Relaxed point defects in ThNH (R-3m)

Each is one defect in a periodic cell, named by the atoms that it adds and removes. Nearby atoms may have rearranged, and its site needn't be the most stable one. Unless it was free, the lattice is the bulk crystal's, which may come from another functional.

One N vacancy (H22N21Th22, net moment 1 μB), relaxed in r2SCAN:
65
Lattice="8.0146 -6.9408 0 2.0036 8.0976 6.5744 -12.0219 -18.5089 -6.5744" pbc="T T T"
H -4.012 -23.131 -5.833
Th -4.012 -20.818 -4.763
Th -9.988 -17.329 -4.796
Th -6.007 -17.348 -4.746
N -4.018 -18.516 -4.222
N -10.014 -15.051 -4.239
N -6.015 -15.031 -4.218
N -6.02 -17.354 -2.353
N -2.009 -17.352 -2.42
N -8.032 -13.876 -2.36
N -4.007 -13.874 -2.351
N 0.003 -13.875 -2.36
N -6.008 -10.4 -2.367
N -2.009 -10.336 -2.403
Th -2.004 -15.058 -1.803
Th -6.02 -15.03 -1.828
Th -8.038 -11.555 -1.807
Th -4.009 -11.558 -1.838
Th -0.011 -11.561 -1.844
Th -6.005 -8.091 -1.845
Th -2.006 -8.095 -1.724
H -4.029 -16.183 -0.731
H -6.011 -12.711 -0.729
H -2.005 -12.699 -0.733
H 2.013 -12.718 -0.74
H -4.009 -9.251 -0.703
H 0.002 -9.257 -0.729
H 3.991 -9.266 -0.732
H -7.988 -9.236 -0.736
H -2.009 -5.781 -0.706
H 1.977 -5.795 -0.736
H -4.015 -11.567 0.702
H -0.005 -11.571 0.696
H -6.014 -8.095 0.691
H 2.003 -8.092 0.697
H 6.002 -8.097 0.74
H -4.005 -4.625 0.697
H -0.006 -4.621 0.692
H 4 -4.622 0.7
H 2 -1.155 0.739
H -2.008 -8.093 0.769
Th -0.003 -9.255 1.819
Th 4.003 -9.253 1.815
Th -6.008 -5.774 1.815
Th -1.999 -5.788 1.829
Th 1.988 -5.786 1.813
Th 5.975 -5.761 1.778
Th -0.009 -2.346 1.78
Th 3.992 -2.309 1.805
N 2.01 -10.411 2.35
N 4.012 -6.922 2.336
N -1.99 -3.466 2.345
N 1.975 -3.465 2.338
N 5.995 -3.48 2.335
N 3.993 0.013 2.34
N 0.003 -6.932 2.355
N 3.999 -2.314 4.195
N 8.009 -2.321 4.204
N -1.942 1.129 4.166
N 1.939 1.12 4.166
Th 6.012 -3.471 4.729
Th 3.996 -0.002 4.732
Th 1.994 3.464 4.729
Th 8.028 0.011 4.768
H 1.994 5.756 5.84
